Relaxed point defects in La3GaO6 (Cmc21)

Each is one defect in a periodic cell, named by the atoms that it adds and removes. Nearby atoms may have rearranged, and its site needn't be the most stable one. Unless it was free, the lattice is the bulk crystal's, which may come from another functional.

One O vacancy (Ga8La24O47), relaxed in r2SCAN:
79
Lattice="-9.4038 0 5.6844 -18.8076 0 0 0 -11.8287 0" pbc="T T T"
La -18.808 -10.563 0.018
La -14.096 -4.666 0.007
La -4.711 -4.666 0.007
La -11.268 -7.238 0.248
La -7.54 -7.238 0.248
La -12.284 -1.256 0.223
La -6.524 -1.256 0.223
La -15.918 -1.241 0.22
La -2.89 -1.241 0.22
La -17.003 -7.187 0.251
La -1.805 -7.187 0.251
Ga -14.116 -9.569 0.443
Ga -4.691 -9.569 0.443
Ga -9.404 -3.686 0.406
Ga -18.808 -3.636 0.412
O -9.404 -5.449 1.015
O -14.107 -11.297 1.139
O -4.701 -11.297 1.139
O -18.808 -5.353 1.14
O -10.825 -2.871 1.322
O -7.983 -2.871 1.322
O -20.233 -2.82 1.326
O -17.383 -2.82 1.326
O -12.702 -8.76 1.381
O -6.106 -8.76 1.381
O -15.533 -8.749 1.357
O -3.274 -8.749 1.357
O -18.808 -8.492 1.444
O -9.404 -8.456 1.46
O -15.585 -5.768 1.549
O -3.222 -5.768 1.549
O -14.106 -2.535 1.453
O -4.701 -2.535 1.453
O -20.302 -11.691 1.556
O -17.313 -11.691 1.556
O -10.907 -11.697 1.553
O -7.901 -11.697 1.553
O -12.625 -5.793 1.566
O -6.182 -5.793 1.566
La -18.808 -1.232 2.836
La -9.404 -1.242 2.843
La -23.5 -7.158 2.872
La -14.115 -7.158 2.872
La -20.7 -4.568 3.012
La -16.916 -4.568 3.012
La -12.292 -10.568 3.073
La -6.516 -10.568 3.073
La -21.645 -10.518 3.076
La -15.971 -10.518 3.076
La -11.233 -4.657 3.064
La -7.575 -4.657 3.064
Ga -9.404 -8.176 3.285
Ga -18.808 -7.93 3.316
Ga -23.537 -2.244 3.275
Ga -14.078 -2.244 3.275
O -9.404 -6.434 3.963
O -23.536 -0.523 3.99
O -14.079 -0.523 3.99
O -20.225 -8.993 4.235
O -17.39 -8.993 4.235
O -10.835 -8.975 4.199
O -7.972 -8.975 4.199
O -18.808 -3.483 4.247
O -24.947 -3.074 4.19
O -12.669 -3.074 4.19
O -22.102 -3.046 4.185
O -15.513 -3.046 4.185
O -23.499 -9.287 4.305
O -14.116 -9.287 4.305
O -9.404 -3.385 4.27
O -25.001 -6.047 4.406
O -21.986 -6.027 4.399
O -15.629 -6.027 4.399
O -12.614 -6.047 4.406
O -20.298 -0.151 4.39
O -17.317 -0.151 4.39
O -10.898 -0.134 4.393
O -7.91 -0.134 4.393
La -18.808 -10.564 5.668
